Relaxed structures: amorphous SiO2/HfO2 with an oxide layer of 75% Ti and 25% Pa

Each slab has the added oxide between SiO2 below and HfO2 above. Learned potentials melted, quenched and relaxed it. DFT then relaxed only its middle, for up to 12 steps.

A slab (Hf24O113Pa2Si24Ti6), relaxed in r2SCAN:
169
Lattice="10.5 0 0 0 10.5 0 0 0 29" pbc="T T F"
O 7.79 6.24 5.161
O 4.939 6.402 5.213
O 10.41 6.859 5.152
O 6.233 4.165 5.386
O 9.533 4.225 5.492
O 2.525 7.428 5.536
O 0.733 9.463 5.523
O 2.498 0.951 5.701
Si 6.339 5.727 5.716
Si 9.263 5.832 5.744
O 10.414 1.648 5.808
O 7.831 2.153 5.783
O 5.089 1.95 5.945
Si 0.988 7.881 5.872
Si 1.001 0.464 6.149
Si 9.294 2.764 6.217
Si 6.422 2.822 6.254
Si 3.802 6.824 6.328
Si 3.625 1.691 6.613
O 2.949 3.075 7.1
O 6.349 5.993 7.323
O 4.55 7.909 7.293
O 3.467 5.588 7.362
O 9.305 6.053 7.368
O 0.857 7.606 7.474
O 1.061 4.887 7.711
O 0.977 0.293 7.755
O 3.947 0.714 7.846
O 9.174 3.035 7.841
O 6.599 3.22 7.841
O 7.126 8.416 7.798
Si 2.572 4.368 7.974
Si 5.906 7.375 8.028
Si 0.24 6.236 8.104
O 9.079 9.995 8.487
O 6.504 0.295 8.591
Si 7.905 3.385 8.818
Si 7.565 9.588 8.817
Si 0.066 10.431 9.023
Si 4.948 0.627 9.121
O 2.947 4.043 9.48
O 5.345 7.186 9.561
O 8.315 4.716 9.697
O 10.419 6.392 9.651
O 0.816 9.31 9.888
O 4.536 9.787 9.944
O 10.375 1.237 9.954
O 4.679 1.986 10.019
O 7.935 2.243 10.022
O 7.346 8.916 10.28
Si 4.463 8.274 10.486
Si 3.864 3.32 10.618
Si 9.545 5.402 10.614
O 2.89 7.881 10.673
Si 9.105 1.548 10.933
O 4.896 4.472 11.145
Si 1.603 8.771 11.184
O 0.205 4.596 11.4
O 8.625 0.147 11.62
O 2.77 2.897 11.747
O 8.713 6.305 11.674
O 5.277 8.03 11.867
Ti 7.312 9.483 11.989
O 2.252 10.007 12.037
O 9.691 2.39 12.142
Pa 6.165 5.974 12.093
O 0.511 7.974 12.082
O 6.005 0.221 12.346
Hf 0.959 3.127 12.565
O 7.032 4.388 12.821
O 7.634 7.95 13.069
Ti 9.845 7.069 13.161
Si 2.42 0.145 13.52
Si 5.448 1.07 13.552
O 1.359 1.345 13.716
O 3.917 0.777 13.778
O 5.075 6.187 13.88
O 9.216 5.024 14.054
O 0.819 6.367 14.136
O 6.236 2.233 14.186
Ti 7.744 3.629 14.409
O 1.004 3.765 14.562
O 9.645 8.198 14.598
O 2.223 9.434 14.594
O 7.954 10.28 14.579
O 9.016 2.283 14.764
Si 0.095 5.101 14.92
Ti 7.525 8.472 14.908
O 5.656 8.763 14.918
Ti 4.572 7.335 15.237
Si 8.714 0.87 15.516
Ti 0.971 2.003 15.746
O 7.083 4.422 15.784
O 10.253 0.275 15.941
O 7.635 7.136 16.02
Pa 0.993 8.385 15.958
O 2.835 7.087 16.104
O 10.35 5.48 16.412
O 2.444 1.43 16.462
O 7.804 1.16 16.784
O 5.212 6.754 16.764
O 0.076 2.445 17.174
Hf 7.039 5.71 17.371
O 0.522 7.536 17.65
O 1.624 9.723 17.795
O 5.109 0.129 17.921
Hf 3.467 5.953 17.913
O 8.779 9.6 18.025
O 8.546 4.419 18.07
Hf 10.318 0.601 18.241
O 1.748 4.87 18.172
O 5.24 4.875 18.164
Hf 3.235 0.579 18.358
Hf 10.185 5.72 18.446
Hf 6.994 0.42 18.492
O 8.261 6.828 18.604
O 3.658 2.432 19.02
O 3.124 7.335 19.104
O 1.346 1.533 19.218
O 8.924 1.45 19.3
O 6.576 2.221 19.314
Hf 1.83 3.403 19.64
Hf 8.41 3.295 19.707
Hf 5.17 3.599 19.726
Hf 1.624 8.519 19.67
Hf 8.779 8.461 19.687
O 10.373 4.263 19.991
O 0.007 7.128 19.963
O 10.436 9.774 20.033
O 3.072 9.967 20.047
O 7.151 9.694 20.088
O 6.916 4.608 20.22
O 3.419 4.66 20.169
O 1.665 3.374 21.796
O 5.163 3.372 21.796
O 8.664 3.373 21.797
O 1.662 8.623 21.797
O 5.164 8.623 21.799
O 8.664 8.623 21.799
O 1.665 0.648 21.992
O 5.166 0.647 21.992
O 8.664 0.647 21.997
O 1.667 5.899 21.989
O 5.163 5.898 21.993
O 8.665 5.896 21.996
Hf 3.415 4.784 22.281
Hf 6.913 4.785 22.281
Hf 10.415 4.784 22.28
Hf 3.414 10.035 22.281
Hf 6.914 10.034 22.286
Hf 10.415 10.034 22.284
Hf 1.666 2.12 23.379
Hf 5.165 2.119 23.38
Hf 8.664 2.119 23.381
Hf 1.666 7.368 23.38
Hf 5.164 7.369 23.382
Hf 8.665 7.369 23.382
O 3.416 0.972 23.806
O 6.913 0.972 23.811
O 10.415 0.971 23.806
O 3.414 3.412 23.753
O 6.91 3.411 23.752
O 10.415 3.41 23.75
O 3.415 6.221 23.808
O 6.913 6.222 23.806
O 10.418 6.219 23.805
O 3.41 8.662 23.751
O 6.914 8.661 23.757
O 10.415 8.659 23.754

A slab (Hf24O113Pa2Si24Ti6), relaxed in r2SCAN:
169
Lattice="10.5 0 0 0 10.5 0 0 0 29" pbc="T T F"
O 8.519 3.264 5.236
O 7.074 5.351 5.165
O 4.987 6.878 5.325
O 9.658 9.838 5.357
O 0.181 1.954 5.504
O 0.359 4.674 5.517
O 10.15 7.222 5.528
O 5.812 2.971 5.603
O 3.707 4.437 5.64
O 2.232 6.563 5.595
O 7.643 7.976 5.606
Si 7.146 3.866 5.834
Si 6.57 6.749 5.815
Si 9.993 3.36 5.928
Si 3.713 6.039 5.988
Si 9.18 8.419 6.032
Si 0.732 6.16 6.096
Si 0.029 0.477 6.156
O 3.584 1.677 6.248
Si 4.358 3.107 6.337
O 1.559 10.446 6.364
Si 2.772 0.63 7.207
O 6.54 6.491 7.404
O 9.819 3.483 7.539
O 7.267 3.893 7.458
O 9.779 0.637 7.601
O 3.912 6.239 7.592
O 0.684 6.24 7.726
O 9.44 8.628 7.651
O 3.672 9.899 7.808
O 4.418 3.445 7.907
O 2.139 1.494 8.435
Si 8.556 4.02 8.413
Si 5.299 6.483 8.416
O 8.817 5.601 8.736
Si 9.726 9.904 8.677
O 5.205 7.982 9.046
Si 10.316 6.194 9.076
Si 4.225 9.265 9.196
Si 4.452 3.863 9.452
O 5.364 5.239 9.494
O 0.594 10.213 9.558
Si 1.426 1.111 9.833
O 8.465 3.15 9.767
O 10.175 7.641 9.826
O 8.494 10.027 9.753
O 4.988 0 9.905
O 2.948 4.06 10.024
O 0.681 5.319 10.146
O 2.966 8.829 10.119
O 4.96 2.592 10.335
O 0.397 2.235 10.383
Si 4.333 1.166 10.823
O 2.694 1.06 10.851
Si 2.114 5.117 10.902
O 3.104 6.403 10.914
Si 9.441 2.649 10.969
Si 10.245 7.818 11.444
Si 2.778 7.9 11.428
Si 8.561 10.246 11.377
O 8.811 1.322 11.668
O 9.763 9.282 11.903
O 9.57 3.854 12.038
O 9.337 6.609 12.015
O 1.252 7.776 11.967
O 4.814 0.858 12.305
O 7.369 9.708 12.344
O 1.826 4.745 12.46
O 3.628 8.424 12.668
Si 9.159 5.208 12.822
O 7.601 5.08 13.227
Si 4.762 0.491 13.848
O 10.131 5.414 14.144
Ti 7.333 9.253 14.126
Ti 1.578 5.072 14.249
O 5.479 9.552 14.288
O 3.235 0.371 14.401
O 5.787 1.564 14.485
Hf 3.683 8.145 14.625
O 2.28 6.671 14.669
O 5.109 6.916 14.709
Hf 6.634 5.735 14.779
O 7.89 7.575 14.764
O 2.481 3.679 14.955
O 0.148 2.168 15.136
O 8.301 10.4 15.08
O 5.52 4.236 15.519
Pa 2.108 1.778 15.818
Ti 5.738 2.538 15.989
Hf 9.264 1.258 16.232
O 7.961 5.332 16.247
Pa 9.651 6.663 16.257
O 7.616 2.547 16.435
O 4.067 1.922 16.468
O 0.544 5.009 16.548
O 3.855 9.082 16.48
O 0.547 0.293 16.708
O 0.565 8.004 16.81
O 9.65 2.853 17.842
O 2.183 3.042 17.905
Hf 7.679 4.006 17.943
O 8.532 7.924 17.874
O 5.747 2.998 18.02
O 5.959 0.229 18.07
O 8.889 0.194 18.098
O 2.625 0.389 18.067
O 5.867 5.427 18.146
Ti 4.245 9.665 18.076
O 2.383 5.468 18.244
Hf 1.051 9.496 18.203
Ti 0.643 4.302 18.301
O 9.379 5.407 18.273
Hf 4.102 4.321 18.415
O 5.65 8.395 18.591
Ti 7.425 9.42 18.707
O 2.846 8.494 18.844
O 0.435 8.018 19.549
Hf 5.839 1.606 19.591
Hf 9.411 1.632 19.562
Hf 2.341 1.724 19.604
O 7.692 2.758 19.598
Hf 6.008 6.744 19.654
Hf 2.166 6.814 19.676
Hf 9.232 6.909 19.652
O 0.604 2.845 19.834
O 4.036 2.95 19.845
O 0.646 0.265 19.905
O 4.127 5.788 20.04
O 7.503 0.257 20.131
O 4.175 0.351 20.071
O 0.576 5.513 20.063
O 7.611 5.551 20.098
O 7.619 8.164 20.115
O 2.346 1.462 21.744
O 5.851 1.458 21.743
O 9.348 1.462 21.747
O 2.345 6.713 21.745
O 5.85 6.709 21.741
O 9.351 6.71 21.741
O 2.349 4.183 21.94
O 5.849 4.181 21.934
O 9.35 4.182 21.942
O 2.348 9.434 21.942
O 5.85 9.431 21.937
O 9.348 9.433 21.937
Hf 0.597 0.048 22.229
Hf 4.1 0.046 22.226
Hf 7.599 0.048 22.228
Hf 0.6 5.298 22.229
Hf 4.099 5.297 22.225
Hf 7.6 5.296 22.223
Hf 2.349 2.71 23.329
Hf 5.849 2.711 23.326
Hf 9.348 2.71 23.333
Hf 2.348 7.961 23.331
Hf 5.849 7.959 23.326
Hf 9.348 7.96 23.327
O 0.599 1.416 23.704
O 4.098 1.414 23.698
O 7.599 1.416 23.703
O 0.597 6.665 23.704
O 4.101 6.663 23.699
O 7.6 6.665 23.697
O 0.599 3.858 23.756
O 4.1 3.856 23.752
O 7.595 3.858 23.754
O 0.596 9.108 23.755
O 4.1 9.105 23.753
O 7.598 9.107 23.754

A slab (Hf24O113Pa2Si24Ti6), relaxed in r2SCAN:
169
Lattice="10.5 0 0 0 10.5 0 0 0 29" pbc="T T F"
O 1.726 0.815 5.32
O 8.563 4.352 5.373
O 9.904 9.843 5.441
O 4.494 1.259 5.519
O 8.873 7.211 5.453
O 7.326 1.817 5.644
O 9.898 2.016 5.678
O 2.766 3.223 5.701
O 5.592 3.574 5.925
Si 0.227 0.651 5.982
Si 2.967 1.622 6.012
Si 8.208 5.837 6.029
O 6.58 5.995 5.982
Si 8.563 2.838 6.059
Si 5.797 2.002 6.187
O 1.761 5.754 6.206
Si 9.53 8.482 6.269
Si 2.728 4.519 6.655
Si 5.654 4.928 6.79
O 0.451 7.987 6.823
O 4.114 5.325 6.916
Si 1.43 6.865 7.357
O 8.553 8.902 7.482
O 0.432 0.506 7.598
O 2.876 1.287 7.606
O 8.64 5.703 7.6
O 8.455 3.114 7.673
O 5.712 1.647 7.757
O 4.463 9.702 7.79
O 2.737 7.598 7.987
O 2.188 3.916 8.07
O 6.353 4.644 8.237
Si 7.969 4.474 8.447
Si 5.332 0.313 8.624
Si 1.719 0.686 8.581
O 0.811 6.047 8.609
Si 3.548 8.755 8.751
O 6.681 10.021 8.9
Si 8.082 9.222 8.979
O 2.307 9.772 9.186
Si 1.688 4.924 9.328
O 7.353 7.733 9.298
O 1.238 1.528 9.848
O 4.653 8.162 9.856
O 4.581 0.534 10.071
O 8.056 4.549 10.056
O 9.133 9.431 10.158
O 0.766 4.003 10.274
O 2.669 5.729 10.38
Si 6.189 7.787 10.419
O 5.631 3.714 10.843
Si 1.509 2.718 10.896
O 3.069 3.061 11.122
Si 6.823 4.805 11.134
O 6.158 6.295 11.071
O 6.892 8.928 11.442
Si 4.108 0.31 11.64
Si 8.515 9.068 11.687
Si 2.209 6.317 11.843
O 0.709 6.961 11.786
O 2.481 0.272 11.885
Si 4.527 3.145 11.875
O 0.706 2.344 12.266
O 3.074 7.577 12.313
O 4.794 1.607 12.358
O 8.778 7.647 12.449
O 9.383 10.208 12.447
Ti 0.645 0.397 12.459
O 4.655 9.53 12.467
O 7.419 4.488 12.598
O 2.095 5.149 12.961
Ti 10.071 6.611 13.134
O 4.655 4.003 13.237
O 9.922 4.802 13.213
Si 3.833 8.489 13.418
Hf 1.091 3.769 13.944
O 0.888 0.324 14.102
Ti 8.28 3.838 14.085
O 2.682 2.487 14.185
O 4.634 7.36 14.264
O 3.03 9.4 14.496
O 9.804 2.661 14.682
O 6.885 2.836 14.819
Ti 2.694 0.738 14.884
O 0.086 7.007 14.893
Pa 4.829 3.22 15.188
O 8.33 5.054 15.358
O 4.356 1.208 15.557
O 3.431 4.917 15.752
O 0.93 4.207 15.912
Ti 5.083 6.84 15.923
O 5.902 5.169 16.069
O 6.281 8.095 16.2
O 1.621 1.315 16.29
Ti 10.358 2.216 16.385
Si 10.151 7.282 16.412
O 9.203 8.573 16.545
O 9.308 0.876 16.923
Hf 7.632 4.88 17.214
O 9.295 6.232 17.396
O 1.009 7.129 17.444
Pa 2.334 4.792 17.453
O 3.865 7.012 17.454
O 3.614 2.979 17.591
O 8.982 3.266 17.576
O 6.394 3.121 17.731
Hf 7.563 8.401 17.726
O 3.709 10.1 17.876
O 6.734 10.258 17.891
O 0.993 2.915 18.037
O 1.192 10.024 18.022
Hf 7.698 1.546 18.069
O 6.776 6.522 18.128
Hf 2.436 1.279 18.25
Hf 2.54 8.473 18.28
O 3.832 4.98 19.123
O 9.14 8.454 19.222
Hf 5.026 3.21 19.306
Hf 10.094 3.333 19.441
Hf 5.159 6.6 19.377
Hf 10.172 6.616 19.359
Hf 10.309 10.144 19.414
Hf 5.153 10.155 19.353
O 9.126 1.389 19.504
O 3.955 1.431 19.614
O 1.069 5.01 19.576
O 9.006 4.983 19.605
O 3.909 8.332 19.707
O 6.406 8.441 19.73
O 6.443 1.453 19.783
O 1.202 1.257 19.891
O 6.206 4.824 19.909
O 1.156 8.275 19.853
O 5.244 3.13 21.474
O 10.494 3.13 21.468
O 5.241 6.633 21.474
O 10.492 6.631 21.469
O 5.24 10.131 21.475
O 10.491 10.13 21.469
O 2.523 3.131 21.668
O 7.771 3.132 21.671
O 2.52 6.63 21.668
O 7.769 6.634 21.672
O 2.519 10.131 21.669
O 7.769 10.132 21.672
Hf 1.408 1.381 21.952
Hf 6.658 1.382 21.96
Hf 1.41 4.879 21.953
Hf 6.659 4.882 21.958
Hf 1.407 8.38 21.953
Hf 6.656 8.382 21.961
Hf 3.994 3.13 23.058
Hf 9.246 3.131 23.056
Hf 3.992 6.63 23.058
Hf 9.245 6.631 23.056
Hf 3.991 10.13 23.059
Hf 9.245 10.131 23.056
O 0.04 1.382 23.424
O 5.289 1.38 23.431
O 0.041 4.879 23.424
O 5.289 4.88 23.428
O 0.04 8.381 23.427
O 5.288 8.381 23.433
O 2.847 1.382 23.481
O 8.099 1.382 23.484
O 2.848 4.881 23.482
O 8.101 4.883 23.483
O 2.847 8.381 23.48
O 8.1 8.383 23.485

A slab (Hf24O113Pa2Si24Ti6), relaxed in r2SCAN:
169
Lattice="10.5 0 0 0 10.5 0 0 0 29" pbc="T T F"
O 9.453 1.031 5.305
O 2.692 1.472 5.317
O 0.976 9.902 5.297
O 3.265 4.152 5.539
O 9.105 8.671 5.503
O 3.424 9.337 5.49
O 4.354 6.725 5.563
O 8.498 3.562 5.686
Si 9.963 10.041 5.816
O 0.69 3.065 5.935
Si 2.359 10.477 5.912
O 5.934 4.643 5.974
O 8.193 6.123 6.03
Si 9.647 2.476 6.099
Si 2.338 2.895 6.067
Si 4.397 5.188 6.178
Si 4.208 8.184 6.31
Si 7.524 4.675 6.415
Si 8.807 7.499 6.636
O 5.645 8.907 6.588
O 9.979 10.101 7.438
O 2.252 0.192 7.544
O 10.143 7.243 7.5
O 2.799 2.696 7.624
O 9.347 2.107 7.663
O 3.961 5.355 7.746
O 3.351 7.867 7.663
O 7.769 8.031 7.743
O 7.481 0.161 7.79
Si 6.704 9.219 7.773
O 7.533 4.379 8.001
Si 9.003 0.622 8.22
Si 2.952 1.328 8.488
Si 3.072 6.487 8.498
O 1.5 6.109 8.632
O 4.458 0.77 8.752
Si 0.014 6.659 8.934
O 5.97 9.292 9.258
O 9.405 5.528 9.392
Si 7.962 4.823 9.489
O 9.15 0.81 9.799
O 4.1 6.442 9.776
O 2.303 1.695 9.926
Si 5.265 0.069 10.005
O 0.212 7.827 10.007
O 5.306 3.757 10.064
O 6.791 5.731 10.193
O 6.316 1.262 10.437
O 7.965 3.294 10.388
Si 5.173 5.385 10.428
O 0.094 2.951 10.581
Si 9.271 2.072 10.825
Si 6.311 2.788 10.908
Si 1.615 2.572 11.13
O 2.353 4.008 11.41
O 4.465 10.178 11.367
O 2.05 6.699 11.592
Si 0.634 7.528 11.56
O 4.536 5.436 11.906
O 9.999 6.422 11.94
Si 2.899 5.394 12.115
O 9.12 1.443 12.262
O 1.462 1.611 12.413
O 0.513 8.907 12.352
O 6.216 3.02 12.464
Si 4.471 10.094 13.047
O 8.586 4.371 13.264
Si 9.477 5.74 13.274
O 5.917 9.345 13.391
Pa 0.11 0.234 13.518
O 4.472 1.071 13.74
O 2.827 5.407 13.702
O 3.32 9.188 13.728
O 8.546 6.897 14
O 0.22 5.128 14.139
Ti 6.571 3.614 14.195
O 6.346 5.388 14.508
O 8.529 10.098 14.482
Ti 7.001 9.187 14.793
O 10.069 1.749 14.938
Ti 9.609 3.749 14.994
O 7.897 2.763 15.117
Si 7.612 6.181 15.148
O 0.792 9.649 15.087
Ti 3.939 1.766 15.429
O 2.82 3.177 15.356
O 5.472 3.101 15.58
Pa 2.312 5.214 15.676
Hf 2.641 8.909 15.66
O 3.776 7.096 15.84
O 6.89 7.495 15.831
O 2.978 0.348 15.86
O 8.589 5.141 15.895
O 6.414 10.411 15.963
Hf 8.36 0.988 16.107
O 0.424 3.906 16.248
O 1.162 7.011 16.203
Hf 5.24 7.03 17.242
O 4.232 5.061 17.311
O 4.277 9.038 17.342
O 8.905 9.969 17.312
O 4.43 1.711 17.503
O 6.997 1.74 17.627
O 9.604 1.871 17.6
O 1.739 8.976 17.681
Hf 5.645 3.493 17.753
O 6.662 5.369 17.762
O 1.78 5.199 17.885
O 1.534 1.748 17.988
Ti 0.655 7.006 18.038
Ti 5.678 10.402 18.007
O 6.509 8.745 18.089
Hf 0.313 0 18.166
Hf 0.422 3.532 18.227
O 9.869 5.67 18.308
O 10.044 8.27 18.711
O 4.316 7.037 19.083
Hf 3.133 1.745 19.201
Hf 3.246 5.248 19.243
Hf 8.124 5.26 19.207
Hf 3.138 8.834 19.167
Hf 8.226 8.955 19.202
Hf 8.303 1.817 19.262
O 4.319 3.493 19.325
O 4.363 0.014 19.386
O 9.424 3.527 19.531
O 6.961 0.145 19.636
O 6.931 3.508 19.583
O 1.824 7.069 19.623
O 9.566 0.198 19.688
O 1.822 10.476 19.727
O 1.835 3.559 19.751
O 7.492 7.077 19.753
O 2.969 1.815 21.358
O 8.22 1.814 21.36
O 2.969 5.308 21.356
O 8.219 5.311 21.361
O 2.968 8.813 21.354
O 8.217 8.812 21.359
O 5.691 1.81 21.548
O 0.442 1.817 21.555
O 0.44 5.312 21.552
O 5.691 5.306 21.553
O 0.44 8.813 21.554
O 5.69 8.808 21.55
Hf 1.556 0.065 21.84
Hf 6.807 0.06 21.841
Hf 1.559 3.565 21.842
Hf 6.809 3.559 21.841
Hf 1.554 7.062 21.838
Hf 6.805 7.058 21.842
Hf 4.223 1.808 22.942
Hf 9.472 1.814 22.945
Hf 4.22 5.306 22.942
Hf 9.472 5.311 22.945
Hf 4.218 8.808 22.939
Hf 9.468 8.811 22.944
O 2.925 0.06 23.313
O 8.175 0.062 23.316
O 2.928 3.563 23.318
O 8.177 3.562 23.318
O 2.924 7.063 23.309
O 8.174 7.065 23.316
O 0.117 0.064 23.366
O 5.367 0.058 23.363
O 0.12 3.565 23.371
O 5.37 3.555 23.367
O 0.116 7.061 23.367
O 5.365 7.056 23.366

A slab (Hf24O113Pa2Si24Ti6), relaxed in r2SCAN:
169
Lattice="10.5 0 0 0 10.5 0 0 0 29" pbc="T T F"
O 9.097 1.572 5.149
O 8.231 4.339 5.238
O 7.171 6.848 5.239
O 8.261 9.441 5.295
O 0.413 10.182 5.538
Si 9.341 0.075 5.8
Si 8.939 3.014 5.941
O 5.529 4.785 5.91
Si 7.1 5.345 5.92
Si 7.196 8.347 5.927
O 5.653 8.899 5.945
O 3.192 10.084 5.89
O 5.599 0.946 6.123
O 2.897 3.779 6.362
O 10.487 3.394 6.452
Si 4.717 10.113 6.51
Si 1.708 10.411 6.522
O 1.726 1.472 6.961
O 7.702 2.66 6.965
Si 1.526 3.075 7.026
Si 4.393 4.19 6.968
Si 6.295 1.896 7.262
O 9.164 0.213 7.418
O 7.541 5.536 7.479
O 7.702 8.119 7.456
O 5.116 2.912 7.664
O 1.435 9.415 7.778
O 4.487 10.1 8.119
O 4.138 5.215 8.201
O 3.212 7.556 8.334
Si 7.386 6.855 8.423
O 6.744 0.899 8.453
O 1.603 3.578 8.559
Si 8.28 0.438 8.738
O 5.848 6.997 8.922
Si 4.312 6.572 8.978
Si 2.19 8.63 9.011
O 9.006 1.662 9.505
O 8.356 9.702 9.723
Si 4.612 10.091 9.748
O 7.982 7.223 9.89
O 1.082 7.869 9.924
O 3.14 9.439 10.063
Si 1.502 3.737 10.164
O 5.871 9.214 10.317
O 4.588 1.076 10.417
O 1.337 5.319 10.496
Si 7.429 8.671 10.538
O 4.026 6.36 10.553
O 0.305 2.881 10.828
O 2.906 3.179 10.775
Si 9.318 2.232 10.979
Si 0.974 6.775 11.107
O 8.227 3.402 11.27
Si 3.627 1.885 11.453
O 5.945 4.722 11.517
Si 4.815 5.827 11.839
O 10.01 6.811 11.801
O 2.482 0.851 11.925
O 9.202 1.095 12.132
O 7.834 8.756 12.088
Si 7.294 4.188 12.315
O 1.896 7.205 12.406
O 5.542 6.981 12.714
O 4.364 2.376 12.792
O 3.599 5.376 12.88
O 8.142 5.419 12.949
O 0.688 9.767 12.854
O 0.242 4.633 13.032
Si 9.685 5.873 13.108
Si 1.735 0.425 13.272
Pa 9.162 9.827 13.381
O 6.78 3.308 13.551
Si 2.671 6.522 13.612
O 1.024 1.72 13.947
Ti 5.089 3.106 14.312
Hf 1.341 3.62 14.313
O 2.777 10.35 14.405
O 9.914 6.67 14.507
Ti 5.406 6.782 14.528
O 3.57 7.645 14.455
O 7.653 0.014 14.587
O 5.206 5.038 14.92
O 1.989 5.741 14.875
O 6.986 7.478 14.991
O 3.211 3.496 15.128
O 10.174 9.869 15.341
O 5.691 1.947 15.481
Ti 3.251 9.216 15.673
O 0.132 4.135 15.762
Hf 7.414 1.187 16.127
O 4.83 9.699 16.314
O 8.923 2.338 16.407
Hf 0.134 6.14 16.377
Hf 3.51 5.033 16.526
O 4.865 6.753 16.654
Ti 7.331 7.1 16.721
O 9.04 7.377 16.93
O 2.075 9.444 17.072
Hf 0.022 10.173 17.179
O 1.798 6.835 17.266
O 4.796 3.709 17.37
Hf 10.296 3.196 17.594
O 1.895 4.134 17.586
O 8.526 0.032 17.733
O 0.842 1.404 17.843
O 6.976 5.601 17.769
O 6.349 1.267 17.973
O 9.728 5.085 17.994
O 6.65 8.312 17.983
Hf 5.226 9.918 18.288
Ti 5.198 6.775 18.548
O 10.496 8.623 18.501
O 3.907 0.899 18.628
Ti 4.976 2.628 18.705
O 3.819 5.648 18.744
O 4.085 8.346 18.915
Hf 1.958 8.186 18.971
O 8.834 2.968 19.118
Hf 7.989 4.908 19.391
Hf 7.832 1.247 19.493
Hf 2.155 1.425 19.478
Hf 2.183 4.745 19.498
Pa 8.548 8.474 19.535
O 3.516 3.093 19.734
O 0.961 3.109 19.913
O 6.401 3.092 19.879
O 1.586 10.061 19.892
O 6.444 10.117 19.943
O 6.31 6.43 19.984
O 1.337 6.546 19.96
O 8.966 6.563 19.962
O 9.117 10.298 20.166
O 2.342 1.333 21.6
O 7.594 1.34 21.607
O 2.345 4.837 21.601
O 7.595 4.83 21.607
O 2.344 8.335 21.605
O 7.594 8.335 21.606
O 5.067 1.336 21.796
O 10.316 1.334 21.796
O 5.067 4.834 21.799
O 10.317 4.836 21.798
O 5.068 8.334 21.8
O 10.316 8.335 21.799
Hf 0.931 3.085 22.082
Hf 6.184 3.085 22.092
Hf 0.932 6.586 22.088
Hf 6.181 6.584 22.09
Hf 0.932 10.085 22.086
Hf 6.181 10.086 22.087
Hf 3.595 1.333 23.185
Hf 8.847 1.334 23.19
Hf 3.595 4.833 23.188
Hf 8.847 4.834 23.191
Hf 3.596 8.333 23.189
Hf 8.846 8.334 23.19
O 2.301 3.086 23.555
O 4.742 3.082 23.614
O 7.552 3.088 23.57
O 9.995 3.083 23.611
O 2.301 6.585 23.563
O 4.743 6.583 23.614
O 7.552 6.586 23.562
O 9.993 6.584 23.613
O 2.301 10.089 23.56
O 4.742 10.084 23.611
O 7.551 10.088 23.56
O 9.993 10.085 23.614
